Relaxed structures: Im-3m Ta(110) on P212121 BaSiO3(001)

10 cells of Ta(110) on 3 of BaSiO3(001), with [1-10] along [100]; the film is strained by +1.6% and −1.9% in the plane and +0.1% along its normal. The learned potential PET-MAD placed the film on the substrate, for up to three pairs of terminations. DFT then relaxed up to 6 Å on each side of the interface, with the rest of the substrate held and the rest of the film rigid, and the same atoms of each slab alone.

The interface (Ba18O54Si18Ta50), relaxed in r2SCAN+rVV10:
140
Lattice="4.5694 0 0 0 16.7295 0 0 0 43.2" pbc="T T F"
O 3.473 2.272 7.471
O 3.473 7.848 7.471
O 3.473 13.425 7.471
Ba 1.258 3.793 7.762
Ba 1.258 9.37 7.762
Ba 1.258 14.946 7.762
O 3.467 5.154 8.258
O 3.467 10.731 8.258
O 3.467 16.308 8.258
Si 3.771 1.128 8.528
Si 3.771 6.704 8.528
Si 3.771 12.281 8.528
O 0.84 1.173 8.909
O 0.84 6.749 8.909
O 0.84 12.326 8.909
O 3.126 1.515 10.037
O 3.126 7.092 10.037
O 3.126 12.668 10.037
Si 1.502 1.656 10.356
Si 1.502 7.233 10.356
Si 1.502 12.809 10.356
O 1.205 3.227 10.546
O 1.205 8.803 10.546
O 1.205 14.38 10.546
Ba 3.545 4.535 11.212
Ba 3.545 10.111 11.212
Ba 3.545 15.688 11.212
O 1.159 0.664 11.561
O 1.159 6.241 11.561
O 1.159 11.817 11.561
O 3.412 3.43 13.595
O 3.412 9.006 13.595
O 3.412 14.583 13.595
Ba 1.054 1.756 13.918
Ba 1.054 7.333 13.918
Ba 1.054 12.909 13.918
O 3.398 0.447 14.506
O 3.398 6.024 14.506
O 3.398 11.601 14.506
Si 3.098 4.471 14.769
Si 3.098 10.048 14.769
Si 3.098 15.624 14.769
O 1.476 4.358 15.138
O 1.476 9.934 15.138
O 1.476 15.511 15.138
O 3.761 4.007 16.227
O 3.761 9.584 16.227
O 3.761 15.16 16.227
Si 0.814 3.893 16.596
Si 0.814 9.47 16.596
Si 0.814 15.046 16.596
O 1.114 2.341 16.859
O 1.114 7.917 16.859
O 1.114 13.494 16.859
Ba 3.339 1.032 17.447
Ba 3.339 6.609 17.447
Ba 3.339 12.185 17.447
O 1.127 4.935 17.77
O 1.127 10.512 17.77
O 1.127 16.088 17.77
O 3.509 1.961 19.868
O 3.622 7.725 19.871
Ba 1.317 9.327 20.048
O 3.438 13.191 19.987
Ba 1.212 3.663 20.054
Ba 1.236 14.86 20.104
O 3.391 5.061 20.193
O 3.457 16.087 20.697
Si 3.779 6.459 20.843
O 3.555 10.659 20.872
Si 3.799 0.891 21.021
Si 3.744 12.208 21.222
O 0.851 0.899 21.409
O 0.77 6.238 21.386
O 0.734 12.507 21.734
O 3.066 6.74 22.329
O 3.14 1.33 22.483
O 1.22 8.608 22.487
Si 1.472 7.049 22.651
O 3.02 12.586 22.685
Si 1.522 1.522 22.812
O 1.239 3.095 22.826
Si 1.464 12.482 23.237
Ba 3.553 9.581 23.444
Ba 3.622 4.3 23.569
Ba 3.521 15.456 23.677
O 1.17 0.505 24.02
O 1.165 13.853 24.047
O 1.093 6.438 24.078
O 1.207 11.12 24.055
Ta 1.193 0.572 26.126
Ta 1.166 7.014 26.082
Ta 1.209 10.556 26.18
Ta 1.2 13.927 26.198
Ta 3.47 8.825 26.642
Ta 3.477 2.161 26.673
Ta 1.187 3.754 26.674
Ta 3.491 12.223 26.7
Ta 3.481 15.573 26.741
Ta 3.46 5.444 26.771
Ta 1.195 8.858 28.681
Ta 1.199 12.188 28.694
Ta 1.198 15.515 28.734
Ta 1.194 2.12 28.832
Ta 1.189 5.516 28.804
Ta 3.479 7.188 28.841
Ta 3.481 10.511 28.822
Ta 3.481 0.477 28.869
Ta 3.475 3.803 28.922
Ta 3.483 13.856 28.855
Ta 1.196 0.473 31.139
Ta 3.481 2.146 31.139
Ta 1.196 3.819 31.139
Ta 3.481 5.492 31.139
Ta 1.196 7.165 31.139
Ta 3.481 8.838 31.139
Ta 1.196 10.511 31.139
Ta 3.481 12.184 31.139
Ta 1.196 13.857 31.139
Ta 3.481 15.529 31.139
Ta 3.483 0.472 33.503
Ta 1.198 2.145 33.503
Ta 3.483 3.818 33.503
Ta 1.198 5.491 33.503
Ta 3.483 7.164 33.503
Ta 1.198 8.837 33.503
Ta 3.483 10.51 33.503
Ta 1.198 12.183 33.503
Ta 3.483 13.856 33.503
Ta 1.198 15.529 33.503
Ta 1.204 0.472 35.706
Ta 3.488 2.145 35.706
Ta 1.204 3.818 35.706
Ta 3.488 5.49 35.706
Ta 1.204 7.163 35.706
Ta 3.488 8.836 35.706
Ta 1.204 10.509 35.706
Ta 3.488 12.182 35.706
Ta 1.204 13.855 35.706
Ta 3.488 15.528 35.706

The strained slab of Im-3m Ta(110) alone (Ta50), relaxed in r2SCAN+rVV10:
50
Lattice="4.5694 0 0 0 16.7295 0 0 0 22.4" pbc="T T F"
Ta 1.196 0.481 6.667
Ta 3.48 2.155 6.667
Ta 1.196 3.827 6.667
Ta 3.48 5.5 6.667
Ta 1.196 7.173 6.667
Ta 3.48 8.846 6.667
Ta 1.195 10.519 6.667
Ta 3.48 12.192 6.667
Ta 1.195 13.865 6.667
Ta 3.48 15.538 6.667
Ta 3.48 0.481 8.894
Ta 1.195 2.154 8.894
Ta 3.48 3.827 8.894
Ta 1.195 5.5 8.894
Ta 3.48 7.173 8.894
Ta 1.195 8.846 8.894
Ta 3.48 10.519 8.894
Ta 1.195 12.192 8.894
Ta 3.48 13.865 8.894
Ta 1.195 15.538 8.894
Ta 1.194 0.481 11.201
Ta 3.479 2.154 11.201
Ta 1.194 3.827 11.201
Ta 3.479 5.5 11.201
Ta 1.194 7.173 11.201
Ta 3.479 8.846 11.201
Ta 1.194 10.519 11.201
Ta 3.479 12.192 11.201
Ta 1.194 13.865 11.201
Ta 3.479 15.538 11.201
Ta 3.48 0.481 13.565
Ta 1.196 2.154 13.565
Ta 3.48 3.827 13.565
Ta 1.196 5.5 13.565
Ta 3.48 7.173 13.565
Ta 1.196 8.845 13.565
Ta 3.48 10.518 13.565
Ta 1.196 12.191 13.565
Ta 3.48 13.864 13.565
Ta 1.196 15.537 13.565
Ta 1.201 0.48 15.768
Ta 3.486 2.153 15.768
Ta 1.201 3.826 15.768
Ta 3.486 5.499 15.768
Ta 1.201 7.172 15.768
Ta 3.486 8.845 15.768
Ta 1.201 10.518 15.768
Ta 3.486 12.191 15.768
Ta 1.201 13.864 15.768
Ta 3.486 15.537 15.768
